Relaxed structures from a DFT study of an adlayer of CH on N/Ti-terminated TiN(100)

They can include metastable forms and reference structures, such as a clean host or a free molecule. Learned potentials proposed many of the starting structures, and made any amorphous part.

A slab (C8H8N48Ti48), relaxed in rev-vdW-DF2 with the first 48 atoms held:
112
Lattice="10.7848 0 0 -4.148 9.9552 0 0 0 22.5" pbc="T T F"
N 0.01 0 6
Ti 2.084 0.415 6
N 4.158 0.83 6
Ti 6.232 1.244 6
N 8.306 1.659 6
Ti -0.405 2.074 6
N 1.669 2.489 6
Ti 3.743 2.904 6
N 5.817 3.318 6
Ti 7.891 3.733 6
N -0.82 4.148 6
Ti 1.254 4.563 6
N 3.328 4.978 6
Ti 5.402 5.392 6
N 7.476 5.807 6
Ti -1.234 6.222 6
N 0.84 6.637 6
Ti 2.914 7.052 6
N 4.988 7.466 6
Ti 7.062 7.881 6
N -1.649 8.296 6
Ti 0.425 8.711 6
N 2.499 9.126 6
Ti 4.573 9.54 6
Ti 0.01 0 8.115
N 2.084 0.415 8.115
Ti 4.158 0.83 8.115
N 6.232 1.244 8.115
Ti 8.306 1.659 8.115
N -0.405 2.074 8.115
Ti 1.669 2.489 8.115
N 3.743 2.904 8.115
Ti 5.817 3.318 8.115
N 7.891 3.733 8.115
Ti -0.82 4.148 8.115
N 1.254 4.563 8.115
Ti 3.328 4.978 8.115
N 5.402 5.392 8.115
Ti 7.476 5.807 8.115
N -1.234 6.222 8.115
Ti 0.84 6.637 8.115
N 2.914 7.052 8.115
Ti 4.988 7.466 8.115
N 7.062 7.881 8.115
Ti -1.649 8.296 8.115
N 0.425 8.711 8.115
Ti 2.499 9.126 8.115
N 4.573 9.54 8.115
Ti 5.409 5.371 10.138
Ti 7.06 7.869 10.148
Ti 2.073 0.419 10.226
Ti -0.382 2.078 10.238
Ti 3.738 2.876 10.238
Ti 7.884 3.731 10.151
Ti 1.254 4.565 10.224
N 7.481 5.801 10.25
Ti -1.216 6.221 10.216
Ti 2.936 7.066 10.151
N 4.999 7.468 10.242
Ti 0.437 8.707 10.222
Ti 4.579 9.56 10.22
N 4.142 0.823 10.304
Ti 6.222 1.238 10.257
N 8.3 1.665 10.268
N 1.665 2.505 10.295
N 5.811 3.311 10.268
N -0.823 4.15 10.273
N 3.336 4.979 10.259
N 0.857 6.647 10.259
N -1.654 8.292 10.271
N 2.504 9.13 10.277
N -4.14 9.944 10.264
N 7.83 3.785 12.227
N 3.012 7.071 12.228
N 7.038 7.799 12.207
N 1.987 0.511 12.304
N 6.144 1.191 12.318
N -0.382 1.998 12.306
N 3.735 2.97 12.291
Ti 5.875 3.316 12.345
N 1.128 4.629 12.292
Ti 3.386 5.1 12.298
Ti 7.427 5.791 12.321
N -1.127 6.25 12.29
Ti 1.041 6.691 12.328
Ti 5.021 7.421 12.313
N 0.361 8.676 12.307
N 4.575 9.644 12.291
Ti 6.663 9.76 12.336
Ti 8.312 1.827 12.362
Ti -0.993 4.168 12.392
N 5.404 5.384 12.44
Ti -1.794 8.207 12.376
Ti 2.581 9.056 12.432
Ti 4.04 0.725 12.455
Ti 1.659 2.656 12.467
C 1.789 4.728 13.543
C 6.702 1.513 13.57
C 3.795 2.415 13.582
C -0.531 2.555 13.603
C -1.723 6.119 13.573
C 0.957 8.552 13.598
C 4.823 9.064 13.562
C -2.098 9.839 13.579
H 1.943 0.514 14.473
H 6.146 1.25 14.477
H -0.442 1.898 14.482
H 3.822 3.081 14.456
H 1.184 4.673 14.457
H -1.112 6.28 14.471
H 0.302 8.585 14.481
H 4.583 9.643 14.463

A slab (C8H8N48Ti48), relaxed in rev-vdW-DF2 with the first 48 atoms held:
112
Lattice="10.7848 0 0 -4.148 9.9552 0 0 0 22.5" pbc="T T F"
N 0.01 0 6
Ti 2.084 0.415 6
N 4.158 0.83 6
Ti 6.232 1.244 6
N 8.306 1.659 6
Ti -0.405 2.074 6
N 1.669 2.489 6
Ti 3.743 2.904 6
N 5.817 3.318 6
Ti 7.891 3.733 6
N -0.82 4.148 6
Ti 1.254 4.563 6
N 3.328 4.978 6
Ti 5.402 5.392 6
N 7.476 5.807 6
Ti -1.234 6.222 6
N 0.84 6.637 6
Ti 2.914 7.052 6
N 4.988 7.466 6
Ti 7.062 7.881 6
N -1.649 8.296 6
Ti 0.425 8.711 6
N 2.499 9.126 6
Ti 4.573 9.54 6
Ti 0.01 0 8.115
N 2.084 0.415 8.115
Ti 4.158 0.83 8.115
N 6.232 1.244 8.115
Ti 8.306 1.659 8.115
N -0.405 2.074 8.115
Ti 1.669 2.489 8.115
N 3.743 2.904 8.115
Ti 5.817 3.318 8.115
N 7.891 3.733 8.115
Ti -0.82 4.148 8.115
N 1.254 4.563 8.115
Ti 3.328 4.978 8.115
N 5.402 5.392 8.115
Ti 7.476 5.807 8.115
N -1.234 6.222 8.115
Ti 0.84 6.637 8.115
N 2.914 7.052 8.115
Ti 4.988 7.466 8.115
N 7.062 7.881 8.115
Ti -1.649 8.296 8.115
N 0.425 8.711 8.115
Ti 2.499 9.126 8.115
N 4.573 9.54 8.115
Ti 5.411 5.363 10.142
Ti 2.079 0.422 10.225
Ti 6.227 1.233 10.241
Ti -0.382 2.08 10.223
Ti 7.877 3.727 10.156
Ti 1.256 4.57 10.217
Ti -1.218 6.223 10.221
Ti 2.941 7.063 10.155
N 5.004 7.464 10.242
Ti 7.065 7.866 10.15
Ti 0.44 8.709 10.226
Ti 4.587 9.555 10.221
N 4.145 0.824 10.298
N 8.302 1.662 10.265
N 1.658 2.505 10.292
Ti 3.747 2.877 10.25
N 5.806 3.307 10.273
N -0.828 4.151 10.275
N 3.337 4.977 10.262
N 7.482 5.799 10.253
N 0.858 6.65 10.258
N -1.65 8.296 10.275
N 2.509 9.127 10.274
N -4.135 9.943 10.264
N 7.826 3.771 12.242
N 3.02 7.062 12.237
N 7.051 7.799 12.213
N 2 0.54 12.31
N 6.161 1.181 12.303
N -0.409 1.984 12.295
N 3.683 2.935 12.289
N 1.127 4.645 12.284
Ti 3.388 5.086 12.311
Ti 7.429 5.782 12.324
N -1.129 6.258 12.291
Ti 1.044 6.697 12.322
Ti 5.028 7.413 12.312
N 0.369 8.684 12.302
N 4.59 9.621 12.28
Ti 6.678 9.762 12.34
Ti 8.315 1.815 12.353
Ti 1.582 2.666 12.449
Ti 5.845 3.295 12.382
Ti -0.995 4.167 12.392
N 5.405 5.374 12.434
Ti -1.785 8.223 12.381
Ti 2.586 9.063 12.431
Ti 4.064 0.747 12.45
C 1.78 4.699 13.542
C 6.747 1.403 13.562
C 4.076 2.509 13.572
C -0.462 2.558 13.596
C -1.713 6.102 13.574
C 0.96 8.541 13.591
C 4.868 9.069 13.556
C -2.045 9.876 13.587
H 3.673 3.041 14.449
H 1.157 4.705 14.447
H 1.956 0.543 14.483
H 6.161 1.198 14.463
H -0.441 1.885 14.469
H -1.107 6.293 14.471
H 0.31 8.597 14.476
H 4.573 9.634 14.451

A slab (C8H8N48Ti48), relaxed in rev-vdW-DF2 with the first 48 atoms held:
112
Lattice="10.7848 0 0 -4.148 9.9552 0 0 0 22.5" pbc="T T F"
N 0.01 0 6
Ti 2.084 0.415 6
N 4.158 0.83 6
Ti 6.232 1.244 6
N 8.306 1.659 6
Ti -0.405 2.074 6
N 1.669 2.489 6
Ti 3.743 2.904 6
N 5.817 3.318 6
Ti 7.891 3.733 6
N -0.82 4.148 6
Ti 1.254 4.563 6
N 3.328 4.978 6
Ti 5.402 5.392 6
N 7.476 5.807 6
Ti -1.234 6.222 6
N 0.84 6.637 6
Ti 2.914 7.052 6
N 4.988 7.466 6
Ti 7.062 7.881 6
N -1.649 8.296 6
Ti 0.425 8.711 6
N 2.499 9.126 6
Ti 4.573 9.54 6
Ti 0.01 0 8.115
N 2.084 0.415 8.115
Ti 4.158 0.83 8.115
N 6.232 1.244 8.115
Ti 8.306 1.659 8.115
N -0.405 2.074 8.115
Ti 1.669 2.489 8.115
N 3.743 2.904 8.115
Ti 5.817 3.318 8.115
N 7.891 3.733 8.115
Ti -0.82 4.148 8.115
N 1.254 4.563 8.115
Ti 3.328 4.978 8.115
N 5.402 5.392 8.115
Ti 7.476 5.807 8.115
N -1.234 6.222 8.115
Ti 0.84 6.637 8.115
N 2.914 7.052 8.115
Ti 4.988 7.466 8.115
N 7.062 7.881 8.115
Ti -1.649 8.296 8.115
N 0.425 8.711 8.115
Ti 2.499 9.126 8.115
N 4.573 9.54 8.115
Ti 2.07 0.433 10.204
Ti 6.223 1.266 10.237
Ti -0.446 2.048 10.22
Ti 3.754 2.893 10.234
Ti 7.866 3.715 10.226
N -0.828 4.158 10.239
Ti 1.251 4.547 10.157
Ti 5.392 5.39 10.211
Ti -1.255 6.227 10.164
N 0.836 6.646 10.208
Ti 2.926 7.042 10.154
Ti 7.032 7.879 10.208
N -1.642 8.31 10.247
Ti 0.42 8.759 10.159
N 2.502 9.12 10.25
Ti 4.58 9.527 10.219
N 0.016 0.002 10.293
N 4.159 0.838 10.277
N 8.306 1.638 10.287
N 1.659 2.501 10.256
N 5.819 3.32 10.286
N 3.322 4.974 10.264
N 7.478 5.804 10.275
N 4.987 7.452 10.284
Ti -0.83 4.309 12.228
Ti 0.83 6.644 12.168
N 2.098 0.534 12.28
N 6.259 1.21 12.288
N -0.432 2.18 12.3
Ti 1.574 2.616 12.317
N 3.796 2.925 12.282
N 7.949 3.613 12.289
N 1.173 4.63 12.337
N 5.465 5.406 12.293
N 2.848 7.018 12.274
N 7.167 7.905 12.27
Ti -1.5 8.278 12.28
N 0.49 8.71 12.337
Ti 2.456 8.997 12.286
N 4.692 9.457 12.3
Ti 4.155 0.816 12.433
Ti 8.349 1.496 12.437
Ti 3.209 4.984 12.372
Ti 7.57 5.878 12.381
N -1.202 6.303 12.352
Ti 5.878 3.391 12.457
Ti 4.903 7.383 12.458
Ti -4.013 9.915 12.459
C 3.172 2.831 13.529
C 4.005 9.469 13.541
C -1.945 9.84 13.537
C -0.503 1.59 13.597
C 5.878 1.635 13.59
C 7.804 4.203 13.57
C 4.822 5.312 13.553
C 6.644 7.633 13.557
H 2.143 0.506 14.438
H 6.319 1.106 14.45
H 3.768 2.943 14.438
H 7.22 7.955 14.436
H -0.444 2.253 14.478
H 8.042 3.592 14.454
H 5.432 5.397 14.457
H 4.609 9.427 14.455

A slab (C8H8N48Ti48), relaxed in rev-vdW-DF2 with the first 48 atoms held:
112
Lattice="10.7848 0 0 -4.148 9.9552 0 0 0 22.5" pbc="T T F"
N 0.01 0 6
Ti 2.084 0.415 6
N 4.158 0.83 6
Ti 6.232 1.244 6
N 8.306 1.659 6
Ti -0.405 2.074 6
N 1.669 2.489 6
Ti 3.743 2.904 6
N 5.817 3.318 6
Ti 7.891 3.733 6
N -0.82 4.148 6
Ti 1.254 4.563 6
N 3.328 4.978 6
Ti 5.402 5.392 6
N 7.476 5.807 6
Ti -1.234 6.222 6
N 0.84 6.637 6
Ti 2.914 7.052 6
N 4.988 7.466 6
Ti 7.062 7.881 6
N -1.649 8.296 6
Ti 0.425 8.711 6
N 2.499 9.126 6
Ti 4.573 9.54 6
Ti 0.01 0 8.115
N 2.084 0.415 8.115
Ti 4.158 0.83 8.115
N 6.232 1.244 8.115
Ti 8.306 1.659 8.115
N -0.405 2.074 8.115
Ti 1.669 2.489 8.115
N 3.743 2.904 8.115
Ti 5.817 3.318 8.115
N 7.891 3.733 8.115
Ti -0.82 4.148 8.115
N 1.254 4.563 8.115
Ti 3.328 4.978 8.115
N 5.402 5.392 8.115
Ti 7.476 5.807 8.115
N -1.234 6.222 8.115
Ti 0.84 6.637 8.115
N 2.914 7.052 8.115
Ti 4.988 7.466 8.115
N 7.062 7.881 8.115
Ti -1.649 8.296 8.115
N 0.425 8.711 8.115
Ti 2.499 9.126 8.115
N 4.573 9.54 8.115
Ti 2.076 0.395 10.15
Ti -1.224 6.236 10.149
Ti -0.402 2.071 10.234
Ti 7.892 3.724 10.249
Ti 1.241 4.555 10.234
Ti 5.4 5.356 10.211
Ti 2.881 7.047 10.168
N 4.974 7.457 10.233
Ti 7.081 7.872 10.193
N -1.649 8.293 10.25
Ti 0.41 8.717 10.2
Ti 4.593 9.544 10.158
N 4.155 0.834 10.273
Ti 6.234 1.268 10.288
N 8.312 1.649 10.28
N 1.669 2.476 10.277
Ti 3.734 2.895 10.282
N 5.822 3.325 10.303
N -0.819 4.154 10.278
N 3.32 4.982 10.282
N 7.482 5.798 10.265
N 0.837 6.638 10.261
N 2.503 9.137 10.258
N -4.137 9.948 10.256
N 2.071 0.339 12.198
N -1.227 6.279 12.193
Ti 4.864 7.459 12.207
N 6.185 1.306 12.319
N -0.412 2.15 12.31
N 3.742 2.954 12.329
N 7.945 3.618 12.328
N 1.273 4.484 12.312
N 5.478 5.447 12.267
N 2.851 7.112 12.326
N 6.974 7.839 12.264
N 0.51 8.761 12.289
Ti 2.618 9.124 12.295
N 4.635 9.443 12.273
Ti 4.013 0.763 12.399
Ti 8.395 1.461 12.377
Ti 1.678 2.297 12.37
Ti -0.846 4.33 12.368
Ti 3.256 5.123 12.366
Ti 7.615 5.868 12.388
Ti 0.788 6.68 12.407
Ti -4.082 9.907 12.398
Ti 5.845 3.448 12.46
Ti -1.651 8.287 12.453
C 6.724 0.954 13.574
C -0.26 1.589 13.609
C 3.525 2.381 13.605
C 7.841 4.226 13.604
C 0.946 4.979 13.607
C 4.911 5.317 13.56
C 7.453 7.924 13.607
C 0.018 8.583 13.621
H 5.519 5.605 14.428
H 6.748 7.792 14.442
H 6.15 1.182 14.486
H -0.399 2.229 14.492
H 3.685 3.001 14.5
H 7.968 3.598 14.498
H 1.261 4.405 14.491
H 0.679 8.814 14.47

A slab (C10H10N48Ti48), relaxed in rev-vdW-DF2 with the first 48 atoms held:
116
Lattice="10.7848 0 0 -4.148 9.9552 0 0 0 22.5" pbc="T T F"
N 0.01 0 6
Ti 2.084 0.415 6
N 4.158 0.83 6
Ti 6.232 1.244 6
N 8.306 1.659 6
Ti -0.405 2.074 6
N 1.669 2.489 6
Ti 3.743 2.904 6
N 5.817 3.318 6
Ti 7.891 3.733 6
N -0.82 4.148 6
Ti 1.254 4.563 6
N 3.328 4.978 6
Ti 5.402 5.392 6
N 7.476 5.807 6
Ti -1.234 6.222 6
N 0.84 6.637 6
Ti 2.914 7.052 6
N 4.988 7.466 6
Ti 7.062 7.881 6
N -1.649 8.296 6
Ti 0.425 8.711 6
N 2.499 9.126 6
Ti 4.573 9.54 6
Ti 0.01 0 8.115
N 2.084 0.415 8.115
Ti 4.158 0.83 8.115
N 6.232 1.244 8.115
Ti 8.306 1.659 8.115
N -0.405 2.074 8.115
Ti 1.669 2.489 8.115
N 3.743 2.904 8.115
Ti 5.817 3.318 8.115
N 7.891 3.733 8.115
Ti -0.82 4.148 8.115
N 1.254 4.563 8.115
Ti 3.328 4.978 8.115
N 5.402 5.392 8.115
Ti 7.476 5.807 8.115
N -1.234 6.222 8.115
Ti 0.84 6.637 8.115
N 2.914 7.052 8.115
Ti 4.988 7.466 8.115
N 7.062 7.881 8.115
Ti -1.649 8.296 8.115
N 0.425 8.711 8.115
Ti 2.499 9.126 8.115
N 4.573 9.54 8.115
Ti 2.085 0.437 10.195
Ti 6.23 1.231 10.213
Ti -0.374 2.089 10.219
Ti 3.76 2.9 10.234
Ti 7.893 3.705 10.162
Ti 1.28 4.575 10.202
Ti 5.416 5.365 10.2
N 7.475 5.786 10.237
Ti -1.208 6.2 10.164
Ti 2.927 7.065 10.202
Ti 7.063 7.851 10.156
Ti 0.447 8.696 10.204
Ti 4.58 9.55 10.205
N 4.147 0.83 10.292
N 8.311 1.65 10.272
N 1.676 2.515 10.288
N 5.824 3.305 10.273
N -0.813 4.145 10.264
N 3.333 4.99 10.276
N 0.835 6.643 10.273
N 4.991 7.463 10.264
N -1.657 8.297 10.25
N 2.493 9.129 10.282
N -4.136 9.945 10.25
N 7.908 3.707 12.208
N -1.305 6.284 12.208
N 1.994 0.55 12.274
N 6.121 1.195 12.322
N -0.372 2.001 12.288
N 3.761 3.009 12.305
N 1.161 4.623 12.29
N 5.401 5.411 12.268
Ti 7.479 5.735 12.333
N 2.81 7.084 12.276
N 7.069 7.77 12.276
Ti -1.777 8.27 12.304
N 0.32 8.697 12.29
N 4.525 9.551 12.286
Ti -4.072 9.8 12.334
Ti 4.027 0.752 12.446
Ti 8.36 1.721 12.423
Ti -0.933 4.16 12.42
Ti 3.364 5.102 12.404
Ti 5.079 7.531 12.378
Ti 2.49 9.133 12.443
Ti 1.667 2.647 12.461
Ti 5.923 3.271 12.45
Ti 0.747 6.635 12.469
C 3.464 7.078 13.53
C -2.035 9.87 13.541
C 6.74 1.365 13.592
C 3.808 2.416 13.581
C -0.392 2.567 13.592
C 1.791 4.624 13.568
C 5.817 5.024 13.581
C -1.097 5.932 13.578
C 0.877 8.561 13.594
C 5.138 9.523 13.559
H 1.939 0.506 14.449
H 5.358 5.54 14.439
H -1.522 6.599 14.358
H 2.847 7.087 14.437
H 6.138 1.201 14.494
H -0.342 1.898 14.462
H 3.816 3.051 14.474
H 1.157 4.643 14.46
H 0.236 8.789 14.459
H 4.502 9.53 14.451

A slab (C10H10N48Ti48), relaxed in rev-vdW-DF2 with the first 48 atoms held:
116
Lattice="10.7848 0 0 -4.148 9.9552 0 0 0 22.5" pbc="T T F"
N 0.01 0 6
Ti 2.084 0.415 6
N 4.158 0.83 6
Ti 6.232 1.244 6
N 8.306 1.659 6
Ti -0.405 2.074 6
N 1.669 2.489 6
Ti 3.743 2.904 6
N 5.817 3.318 6
Ti 7.891 3.733 6
N -0.82 4.148 6
Ti 1.254 4.563 6
N 3.328 4.978 6
Ti 5.402 5.392 6
N 7.476 5.807 6
Ti -1.234 6.222 6
N 0.84 6.637 6
Ti 2.914 7.052 6
N 4.988 7.466 6
Ti 7.062 7.881 6
N -1.649 8.296 6
Ti 0.425 8.711 6
N 2.499 9.126 6
Ti 4.573 9.54 6
Ti 0.01 0 8.115
N 2.084 0.415 8.115
Ti 4.158 0.83 8.115
N 6.232 1.244 8.115
Ti 8.306 1.659 8.115
N -0.405 2.074 8.115
Ti 1.669 2.489 8.115
N 3.743 2.904 8.115
Ti 5.817 3.318 8.115
N 7.891 3.733 8.115
Ti -0.82 4.148 8.115
N 1.254 4.563 8.115
Ti 3.328 4.978 8.115
N 5.402 5.392 8.115
Ti 7.476 5.807 8.115
N -1.234 6.222 8.115
Ti 0.84 6.637 8.115
N 2.914 7.052 8.115
Ti 4.988 7.466 8.115
N 7.062 7.881 8.115
Ti -1.649 8.296 8.115
N 0.425 8.711 8.115
Ti 2.499 9.126 8.115
N 4.573 9.54 8.115
Ti 2.085 0.437 10.194
Ti 6.23 1.231 10.213
Ti -0.374 2.089 10.219
Ti 3.759 2.9 10.233
Ti 7.893 3.705 10.162
Ti 1.28 4.575 10.202
Ti 5.416 5.365 10.2
N 7.475 5.786 10.237
Ti -1.209 6.2 10.165
Ti 2.927 7.064 10.202
Ti 7.063 7.85 10.156
Ti 0.447 8.696 10.205
Ti 4.579 9.55 10.205
N -4.137 9.945 10.25
N 4.147 0.83 10.292
N 8.311 1.649 10.272
N 1.676 2.515 10.288
N 5.824 3.305 10.273
N -0.813 4.145 10.264
N 3.333 4.991 10.277
N 0.835 6.644 10.273
N 4.991 7.463 10.265
N -1.658 8.298 10.251
N 2.493 9.129 10.282
N 7.908 3.707 12.207
N -1.304 6.285 12.209
N 1.994 0.55 12.274
N 6.12 1.195 12.322
N -0.372 2.001 12.288
N 3.762 3.01 12.305
N 1.161 4.622 12.29
N 5.402 5.412 12.269
Ti 7.48 5.735 12.334
N 2.809 7.084 12.277
N 7.069 7.771 12.275
Ti -1.777 8.271 12.305
N 0.321 8.698 12.29
N 4.525 9.551 12.286
Ti -4.072 9.8 12.334
Ti 4.026 0.753 12.446
Ti 8.359 1.721 12.423
Ti -0.933 4.159 12.42
Ti 3.365 5.103 12.406
Ti 5.079 7.532 12.378
Ti 2.489 9.133 12.443
Ti 1.667 2.648 12.462
Ti 5.922 3.272 12.451
Ti 0.746 6.634 12.47
C 3.464 7.079 13.53
C -2.038 9.871 13.541
C 6.74 1.365 13.593
C 3.806 2.416 13.581
C -0.393 2.566 13.593
C 1.79 4.624 13.568
C 5.814 5.023 13.582
C -1.106 5.928 13.579
C 0.875 8.557 13.595
C 5.138 9.523 13.559
H 1.94 0.508 14.449
H 5.361 5.542 14.44
H -1.528 6.595 14.359
H 2.848 7.09 14.437
H 6.137 1.2 14.494
H -0.344 1.897 14.462
H 3.818 3.051 14.474
H 1.157 4.642 14.46
H 0.235 8.793 14.459
H 4.502 9.53 14.452

A slab (C10H10N48Ti48), relaxed in rev-vdW-DF2 with the first 48 atoms held:
116
Lattice="10.7848 0 0 -4.148 9.9552 0 0 0 22.5" pbc="T T F"
N 0.01 0 6
Ti 2.084 0.415 6
N 4.158 0.83 6
Ti 6.232 1.244 6
N 8.306 1.659 6
Ti -0.405 2.074 6
N 1.669 2.489 6
Ti 3.743 2.904 6
N 5.817 3.318 6
Ti 7.891 3.733 6
N -0.82 4.148 6
Ti 1.254 4.563 6
N 3.328 4.978 6
Ti 5.402 5.392 6
N 7.476 5.807 6
Ti -1.234 6.222 6
N 0.84 6.637 6
Ti 2.914 7.052 6
N 4.988 7.466 6
Ti 7.062 7.881 6
N -1.649 8.296 6
Ti 0.425 8.711 6
N 2.499 9.126 6
Ti 4.573 9.54 6
Ti 0.01 0 8.115
N 2.084 0.415 8.115
Ti 4.158 0.83 8.115
N 6.232 1.244 8.115
Ti 8.306 1.659 8.115
N -0.405 2.074 8.115
Ti 1.669 2.489 8.115
N 3.743 2.904 8.115
Ti 5.817 3.318 8.115
N 7.891 3.733 8.115
Ti -0.82 4.148 8.115
N 1.254 4.563 8.115
Ti 3.328 4.978 8.115
N 5.402 5.392 8.115
Ti 7.476 5.807 8.115
N -1.234 6.222 8.115
Ti 0.84 6.637 8.115
N 2.914 7.052 8.115
Ti 4.988 7.466 8.115
N 7.062 7.881 8.115
Ti -1.649 8.296 8.115
N 0.425 8.711 8.115
Ti 2.499 9.126 8.115
N 4.573 9.54 8.115
Ti 7.068 7.861 10.149
Ti 2.091 0.422 10.208
Ti 6.231 1.24 10.213
Ti -0.366 2.071 10.211
Ti 3.761 2.903 10.241
Ti 7.887 3.707 10.162
Ti 1.284 4.585 10.205
Ti 5.407 5.368 10.196
N 7.47 5.787 10.236
Ti -1.209 6.229 10.155
Ti 2.924 7.068 10.2
Ti 0.434 8.706 10.199
Ti 4.587 9.552 10.205
N 4.15 0.831 10.297
N 8.312 1.654 10.266
N 1.677 2.513 10.291
N 5.822 3.312 10.273
N -0.814 4.138 10.251
N 3.329 4.993 10.283
N 0.834 6.647 10.277
N 4.989 7.466 10.264
N -1.656 8.29 10.266
N 2.494 9.134 10.281
N -4.128 9.942 10.252
N 7.909 3.726 12.227
N -1.3 6.144 12.187
N 7.064 7.78 12.247
N 2.012 0.52 12.293
N 6.145 1.228 12.308
N -0.364 1.978 12.278
N 3.753 3.015 12.313
Ti -0.919 4.129 12.32
N 1.144 4.63 12.294
N 5.375 5.408 12.268
Ti 7.453 5.768 12.322
N 2.802 7.101 12.277
N 0.302 8.68 12.292
N 4.536 9.554 12.291
Ti 8.364 1.732 12.405
Ti 5.921 3.294 12.444
Ti 3.342 5.11 12.413
Ti 5.066 7.526 12.39
Ti -1.774 8.198 12.41
Ti 2.504 9.164 12.436
Ti -4.061 9.786 12.35
Ti 4.049 0.739 12.469
Ti 1.664 2.641 12.458
Ti 0.75 6.669 12.465
C 3.44 7.088 13.538
C 6.761 1.389 13.579
C 3.839 2.424 13.591
C -0.375 2.579 13.559
C 1.753 4.66 13.576
C 5.84 5.077 13.582
C -1.112 6.467 13.566
C 0.895 8.802 13.578
C 5.146 9.507 13.568
C -2.063 9.857 13.58
H -1.476 5.733 14.322
H 5.332 5.549 14.438
H 2.816 7.117 14.44
H 1.947 0.534 14.468
H 6.154 1.23 14.476
H -0.395 1.938 14.451
H 3.787 3.065 14.48
H 1.115 4.639 14.467
H 0.273 8.662 14.467
H 4.506 9.549 14.456

A slab (C12H12N48Ti48), relaxed in rev-vdW-DF2 with the first 48 atoms held:
120
Lattice="10.7848 0 0 -4.148 9.9552 0 0 0 22.5" pbc="T T F"
N 0.01 0 6
Ti 2.084 0.415 6
N 4.158 0.83 6
Ti 6.232 1.244 6
N 8.306 1.659 6
Ti -0.405 2.074 6
N 1.669 2.489 6
Ti 3.743 2.904 6
N 5.817 3.318 6
Ti 7.891 3.733 6
N -0.82 4.148 6
Ti 1.254 4.563 6
N 3.328 4.978 6
Ti 5.402 5.392 6
N 7.476 5.807 6
Ti -1.234 6.222 6
N 0.84 6.637 6
Ti 2.914 7.052 6
N 4.988 7.466 6
Ti 7.062 7.881 6
N -1.649 8.296 6
Ti 0.425 8.711 6
N 2.499 9.126 6
Ti 4.573 9.54 6
Ti 0.01 0 8.115
N 2.084 0.415 8.115
Ti 4.158 0.83 8.115
N 6.232 1.244 8.115
Ti 8.306 1.659 8.115
N -0.405 2.074 8.115
Ti 1.669 2.489 8.115
N 3.743 2.904 8.115
Ti 5.817 3.318 8.115
N 7.891 3.733 8.115
Ti -0.82 4.148 8.115
N 1.254 4.563 8.115
Ti 3.328 4.978 8.115
N 5.402 5.392 8.115
Ti 7.476 5.807 8.115
N -1.234 6.222 8.115
Ti 0.84 6.637 8.115
N 2.914 7.052 8.115
Ti 4.988 7.466 8.115
N 7.062 7.881 8.115
Ti -1.649 8.296 8.115
N 0.425 8.711 8.115
Ti 2.499 9.126 8.115
N 4.573 9.54 8.115
Ti 2.093 0.432 10.181
Ti 6.244 1.26 10.181
Ti -0.396 2.091 10.181
Ti 3.755 2.919 10.181
Ti 7.9 3.75 10.181
Ti 1.266 4.578 10.181
Ti 5.412 5.409 10.181
Ti -1.222 6.237 10.181
Ti 2.923 7.068 10.182
Ti 7.073 7.896 10.182
Ti 0.434 8.728 10.181
Ti 4.585 9.556 10.181
N 0.006 0.004 10.272
N 4.163 0.828 10.272
N 8.303 1.663 10.272
N 1.674 2.487 10.272
N 5.814 3.322 10.272
N -0.815 4.146 10.272
N 3.325 4.981 10.272
N 7.481 5.806 10.272
N 0.836 6.641 10.272
N 4.992 7.465 10.272
N -1.653 8.3 10.272
N 2.503 9.124 10.272
N 2.002 0.388 12.272
N 6.238 1.158 12.272
N -0.487 2.047 12.272
N 3.75 2.818 12.273
N 7.809 3.706 12.272
N 1.261 4.477 12.273
N 5.32 5.365 12.273
N -1.228 6.136 12.273
N 2.831 7.025 12.273
N 7.067 7.794 12.273
N 0.342 8.684 12.272
N 4.579 9.454 12.272
Ti 10.693 0.048 12.428
Ti 4.241 0.754 12.427
Ti 8.205 1.707 12.427
Ti 1.752 2.414 12.428
Ti 5.715 3.366 12.428
Ti -0.736 4.073 12.428
Ti 3.226 5.025 12.428
Ti 7.559 5.731 12.428
Ti 0.737 6.684 12.428
Ti 5.07 7.391 12.427
Ti -1.751 8.344 12.427
Ti 2.581 9.05 12.427
C 8.658 0.11 13.562
C 2.592 0.56 13.562
C 6.17 1.769 13.562
C 0.103 2.219 13.563
C 3.681 3.428 13.563
C 8.399 3.878 13.563
C 1.192 5.087 13.563
C 5.91 5.538 13.563
C -1.297 6.747 13.563
C 3.422 7.196 13.563
C 7.001 8.406 13.563
C 0.932 8.856 13.563
H 1.976 0.349 14.444
H 6.215 1.12 14.443
H -0.512 2.009 14.444
H 3.724 2.78 14.444
H 7.784 3.668 14.444
H 1.236 4.439 14.444
H 5.294 5.328 14.444
H -1.253 6.099 14.444
H 2.807 6.987 14.445
H 7.042 7.757 14.445
H 0.317 8.646 14.444
H 4.551 9.418 14.445
